Relaxed surfaces of Zn2MnPt (Fm-3m)

Miller indices refer to the conventional cell with roughly a = 6.1 Å. A slab's termination, or an adsorbate's site, needn't be the most stable one. Unless it was free, the lattice is the bulk crystal's, which may come from another functional.

A (110) slab (5 Mn, 5 Pt and 10 Zn atoms, net moment 20.3 μB), relaxed in r2SCAN with the first 4 atoms held:
20
Lattice="4.3014 0 0 0 6.0831 0 0 0 22.8829" pbc="T T F"
Mn 0 0 11.441
Zn 2.151 1.521 11.441
Pt 0 3.042 11.441
Zn 2.151 4.562 11.441
Zn 2.151 1.591 6.968
Zn 2.151 4.493 6.968
Mn 0 0 7.174
Pt 0 3.042 7.314
Mn 2.151 3.042 9.227
Pt 2.151 0 9.26
Zn 0 1.489 9.343
Zn 0 4.595 9.343
Zn 0 1.489 13.54
Zn 0 4.595 13.54
Pt 2.151 0 13.623
Mn 2.151 3.042 13.656
Pt 0 3.042 15.569
Mn 0 0 15.709
Zn 2.151 1.591 15.915
Zn 2.151 4.493 15.915

A (111) slab (6 Mn, 6 Pt and 12 Zn atoms, net moment 24.4 μB), relaxed in r2SCAN:
24
Lattice="4.3014 0 0 0 7.4503 0 0 0 24.8163" pbc="T T F"
Mn 0 7.42 7.424
Zn 0 2.573 8.017
Zn 2.151 5.952 7.972
Pt 2.151 1.069 8.706
Pt 0 5.022 9.033
Zn 2.151 3.6 9.311
Zn 0 0.074 9.916
Mn 0 2.637 10.619
Mn 2.151 6.083 10.663
Zn 2.151 1.248 11.408
Zn 0 4.988 11.631
Pt 0 0 12.408
Pt 2.151 3.725 12.408
Zn 0 2.462 13.185
Zn 2.151 6.202 13.408
Mn 2.151 1.368 14.153
Mn 0 4.813 14.197
Zn 0 7.377 14.901
Zn 2.151 3.85 15.505
Pt 0 2.428 15.783
Pt 2.151 6.381 16.11
Zn 2.151 1.498 16.845
Zn 0 4.877 16.799
Mn 0 0.03 17.393

A (331) slab (16 Mn, 16 Pt and 32 Zn atoms, net moment 65.2 μB), relaxed in r2SCAN with the first 22 atoms held:
64
Lattice="8.6029 0 0 2.1507 9.3748 0 0 0 25.4445" pbc="T T F"
Zn 2.151 2.467 10.978
Zn 6.452 2.467 10.978
Mn 4.301 0.987 11.327
Mn 8.603 0.987 11.327
Zn 4.301 8.881 11.676
Zn 8.603 8.881 11.676
Pt 2.151 7.401 12.024
Pt 6.452 7.401 12.024
Zn 4.301 5.921 12.373
Zn 8.603 5.921 12.373
Mn 2.151 4.441 12.722
Mn 6.452 4.441 12.722
Zn 4.301 2.96 13.071
Zn 8.603 2.96 13.071
Pt 2.151 1.48 13.42
Pt 6.452 1.48 13.42
Zn 0 0 13.769
Zn 4.301 0 13.769
Mn 4.301 7.895 14.118
Mn 8.603 7.895 14.118
Zn 2.151 6.414 14.467
Zn 6.452 6.414 14.467
Mn 10.711 9.273 7.425
Zn 8.42 7.829 7.542
Zn 4.388 7.828 7.559
Zn 4.19 5.013 7.98
Pt 2.08 6.494 8.004
Zn 8.614 4.896 8.064
Pt 6.421 6.29 8.107
Mn 2.192 3.409 8.521
Mn 6.317 3.491 8.477
Zn 4.278 1.823 8.747
Zn 8.542 2.153 8.763
Pt 2.005 0.581 9.173
Pt 6.521 0.565 9.195
Zn 6.415 8.588 9.316
Zn 2.132 8.358 9.736
Mn 8.501 6.886 9.932
Mn 4.376 6.878 9.951
Zn 2.145 5.407 10.303
Zn 6.445 5.331 10.403
Pt 4.279 3.909 10.604
Pt 8.62 3.943 10.678
Pt 8.586 4.939 14.767
Pt 4.324 4.973 14.84
Zn 2.158 3.55 15.042
Zn 6.458 3.474 15.141
Mn 4.226 2.004 15.494
Mn 8.705 1.996 15.512
Zn 6.471 0.523 15.709
Zn 2.188 0.293 16.129
Pt 2.082 8.317 16.249
Pt 6.598 8.301 16.271
Zn 8.664 6.729 16.681
Zn 4.325 7.059 16.698
Mn 6.411 5.472 16.924
Mn 2.286 5.39 16.968
Pt 2.182 2.592 17.338
Pt 6.523 2.387 17.441
Zn 8.592 3.986 17.381
Zn 4.413 3.868 17.465
Zn 4.214 1.053 17.886
Zn 8.786 1.053 17.902
Mn 8.645 8.983 18.02

A (221) slab (11 Mn, 11 Pt and 22 Zn atoms, net moment 44.8 μB), relaxed in r2SCAN:
44
Lattice="4.3014 0 0 0 12.9043 0 0 0 25.4324" pbc="T T F"
Zn 2.151 4.279 7.345
Zn 2.151 1.437 7.876
Pt 0 2.817 7.892
Mn 2.151 9.278 7.892
Zn 0 7.774 8.252
Mn 0 0.107 8.552
Pt 2.151 6.51 8.887
Zn 2.151 11.648 8.921
Zn 0 5.106 8.979
Pt 0 10.178 9.412
Mn 2.151 3.548 9.747
Zn 0 2.135 10.292
Zn 2.151 8.647 10.306
Pt 2.151 0.744 10.671
Mn 0 7.042 10.826
Zn 0 12.232 11.106
Zn 2.151 5.652 11.358
Mn 2.151 10.882 11.52
Pt 0 4.293 11.755
Zn 0 9.398 12.02
Zn 2.151 2.857 12.26
Mn 0 1.434 12.716
Pt 2.151 7.886 12.716
Zn 2.151 0.011 13.173
Zn 0 6.374 13.413
Pt 0 11.479 13.678
Mn 2.151 4.889 13.912
Zn 2.151 10.12 14.074
Zn 0 3.54 14.326
Mn 0 8.73 14.607
Pt 2.151 2.123 14.761
Zn 0 0.733 15.14
Zn 2.151 7.125 15.126
Mn 2.151 12.224 15.686
Pt 0 5.594 16.02
Zn 2.151 4.124 16.512
Pt 2.151 9.262 16.546
Zn 0 10.666 16.454
Mn 0 2.76 16.881
Zn 0 7.998 17.18
Pt 0 0.051 17.54
Mn 2.151 6.494 17.541
Zn 2.151 1.431 17.556
Zn 2.151 11.493 18.087

A (211) slab (9 Mn, 9 Pt and 18 Zn atoms, net moment 37.2 μB), relaxed in r2SCAN with the first 12 atoms held:
36
Lattice="4.3014 0 0 0 10.5363 0 0 0 24.2137" pbc="T T F"
Pt 2.151 1.756 10.865
Zn 2.151 4.39 10.865
Mn 2.151 7.024 10.865
Zn 2.151 9.658 10.865
Zn 0 0.878 12.107
Mn 0 3.512 12.107
Zn 0 6.146 12.107
Pt 0 8.78 12.107
Mn 2.151 0 13.349
Zn 2.151 2.634 13.349
Pt 2.151 5.268 13.349
Zn 2.151 7.902 13.349
Zn 0 9.413 7.244
Zn 2.151 0.149 7.401
Pt 0 1.524 7.395
Zn 0 4.119 7.395
Mn 0 6.821 7.366
Mn 2.151 2.734 8.243
Zn 2.151 5.546 8.201
Pt 2.151 8.233 8.233
Mn 0 0.214 9.607
Zn 0 2.792 9.714
Pt 0 5.404 9.735
Zn 0 8.06 9.676
Pt 0 1.62 14.479
Zn 0 4.232 14.499
Zn 0 9.5 14.538
Mn 0 6.81 14.606
Zn 2.151 1.478 16.013
Mn 2.151 4.29 15.971
Pt 2.151 9.327 15.981
Mn 0 0.204 16.848
Zn 0 2.905 16.818
Pt 0 5.5 16.819
Zn 2.151 6.875 16.812
Zn 0 8.147 16.97
